Relaxed surfaces of ZrFe2P12 (C2/c)

Miller indices refer to the conventional cell with roughly a = 16.3 Å, b = 5.8 Å, c = 10.7 Å, beta = 115.5°. A slab's termination, or an adsorbate's site, needn't be the most stable one. Unless it was free, the lattice is the bulk crystal's, which may come from another functional.

A (10-1) slab with N added as an adsorbate (8 Fe, 1 N, 48 P and 4 Zr atoms), relaxed in RPBE with the first 32 atoms held:
61
Lattice="5.828 0 0 0 15.3019 0 0 0 23.7416" pbc="T T F"
P 1.904 3.638 6.121
P 1.01 11.289 6.121
P 4.852 2.143 6.373
P 3.89 9.794 6.373
P 3.33 0.593 6.656
P 2.709 7.032 6.705
P 5.412 8.244 6.656
P 0.205 14.683 6.705
P 1.054 5.52 6.862
P 1.86 13.171 6.862
P 3.888 4.068 6.951
Fe 4.696 6.168 6.98
P 4.854 11.719 6.951
Fe 4.046 13.819 6.98
Zr 1.156 1.585 7.873
Zr 1.758 9.236 7.873
P 1.846 5.314 8.967
P 4.801 6.731 9.03
P 1.068 12.964 8.967
P 3.941 14.382 9.03
Fe 4.002 4.673 9.219
Fe 4.74 12.324 9.219
P 0.273 3.786 9.441
P 2.641 11.436 9.441
P 4.984 1.002 9.607
P 3.245 2.468 9.557
P 3.758 8.653 9.607
P 5.497 10.119 9.557
P 1.014 7.239 9.757
P 1.9 14.89 9.757
P 3.928 4.947 11.485
P 4.814 12.597 11.485
P 0.853 3.543 11.641
P 2.584 2.071 11.685
P 0.325 9.727 11.708
P 2.041 11.204 11.651
P 5.527 0.746 11.815
P 3.235 8.371 11.765
Fe 1.144 7.513 12.013
Fe 1.801 15.18 12.01
P 1.914 5.457 12.222
P 0.988 13.138 12.221
P 4.818 6.869 12.264
P 3.931 14.518 12.257
Zr 4.682 2.961 13.376
Zr 4.004 10.496 13.409
P 1.222 8.181 14.218
P 1.878 0.503 14.256
Fe 1.898 6.032 14.266
Fe 0.978 13.739 14.262
P 4.128 6.704 14.389
P 4.658 14.318 14.371
N 2.223 9.542 14.494
P 2.935 12.688 14.472
P 2.546 3.942 14.616
P 5.73 5.162 14.553
P 0.974 2.426 14.885
P 0.172 11.827 14.901
P 5.071 8.601 15.114
P 3.844 0.881 15.151
P 1.953 10.78 15.681

A (10-1) slab with N added as an adsorbate (8 Fe, 1 N, 48 P and 4 Zr atoms), relaxed in RPBE with the first 32 atoms held:
61
Lattice="5.828 0 0 0 15.3019 0 0 0 23.7416" pbc="T T F"
P 1.904 3.638 6.121
P 1.01 11.289 6.121
P 4.852 2.143 6.373
P 3.89 9.794 6.373
P 3.33 0.593 6.656
P 2.709 7.032 6.705
P 5.412 8.244 6.656
P 0.205 14.683 6.705
P 1.054 5.52 6.862
P 1.86 13.171 6.862
P 3.888 4.068 6.951
Fe 4.696 6.168 6.98
P 4.854 11.719 6.951
Fe 4.046 13.819 6.98
Zr 1.156 1.585 7.873
Zr 1.758 9.236 7.873
P 1.846 5.314 8.967
P 4.801 6.731 9.03
P 1.068 12.964 8.967
P 3.941 14.382 9.03
Fe 4.002 4.673 9.219
Fe 4.74 12.324 9.219
P 0.273 3.786 9.441
P 2.641 11.436 9.441
P 4.984 1.002 9.607
P 3.245 2.468 9.557
P 3.758 8.653 9.607
P 5.497 10.119 9.557
P 1.014 7.239 9.757
P 1.9 14.89 9.757
P 3.928 4.947 11.485
P 4.814 12.597 11.485
P 0.86 3.518 11.639
P 2.069 11.18 11.638
P 2.571 2.032 11.674
P 0.33 9.712 11.685
P 5.555 0.744 11.799
P 3.189 8.391 11.812
Fe 1.091 7.506 12.026
Fe 1.818 15.148 12.017
P 1.022 13.096 12.221
P 1.905 5.433 12.258
P 4.768 6.875 12.295
P 3.973 14.517 12.274
Zr 4.657 2.936 13.27
Zr 4.07 10.609 13.376
P 1.921 0.449 14.273
Fe 1.795 6.081 14.287
P 0.985 8.147 14.264
Fe 1.108 13.669 14.267
P 3.95 6.708 14.425
P 4.755 14.321 14.379
P 0.925 2.377 14.627
P 5.583 5.146 14.577
P 0.41 11.594 14.593
P 3.105 12.806 14.565
P 1.943 10.056 14.883
P 3.905 0.939 15.072
P 4.849 8.578 15.153
P 2.14 4.081 15.538
N 0.878 5.2 15.886

A (10-1) slab (8 Fe, 48 P and 4 Zr atoms), relaxed in RPBE with the first 32 atoms held:
60
Lattice="5.828 0 0 0 15.3019 0 0 0 23.7416" pbc="T T F"
P 1.904 3.638 6.121
P 1.01 11.289 6.121
P 4.852 2.143 6.373
P 3.89 9.794 6.373
P 3.33 0.593 6.656
P 2.709 7.032 6.705
P 5.412 8.244 6.656
P 0.205 14.683 6.705
P 1.054 5.52 6.862
P 1.86 13.171 6.862
P 3.888 4.068 6.951
Fe 4.696 6.168 6.98
P 4.854 11.719 6.951
Fe 4.046 13.819 6.98
Zr 1.156 1.585 7.873
Zr 1.758 9.236 7.873
P 1.846 5.314 8.967
P 4.801 6.731 9.03
P 1.068 12.964 8.967
P 3.941 14.382 9.03
Fe 4.002 4.673 9.219
Fe 4.74 12.324 9.219
P 0.273 3.786 9.441
P 2.641 11.436 9.441
P 4.984 1.002 9.607
P 3.245 2.468 9.557
P 3.758 8.653 9.607
P 5.497 10.119 9.557
P 1.014 7.239 9.757
P 1.9 14.89 9.757
P 3.928 4.947 11.485
P 4.814 12.597 11.485
P 0.843 3.533 11.635
P 2.07 11.184 11.634
P 2.583 2.066 11.684
P 0.331 9.717 11.685
P 5.555 0.749 11.8
P 3.188 8.4 11.8
Fe 1.088 7.512 12.023
Fe 1.826 15.163 12.023
P 1.887 5.455 12.212
P 1.027 13.106 12.212
P 4.76 6.872 12.274
P 3.982 14.523 12.275
Zr 4.672 2.95 13.368
Zr 4.07 10.601 13.368
P 1.941 0.467 14.29
Fe 1.782 6.018 14.261
P 0.974 8.118 14.289
Fe 1.132 13.667 14.262
P 3.968 6.666 14.379
P 4.774 14.316 14.379
P 5.622 5.154 14.536
P 3.12 12.804 14.537
P 2.499 3.942 14.588
P 0.418 11.59 14.584
P 0.976 2.392 14.866
P 1.938 10.041 14.871
P 3.924 0.896 15.12
P 4.819 8.548 15.119
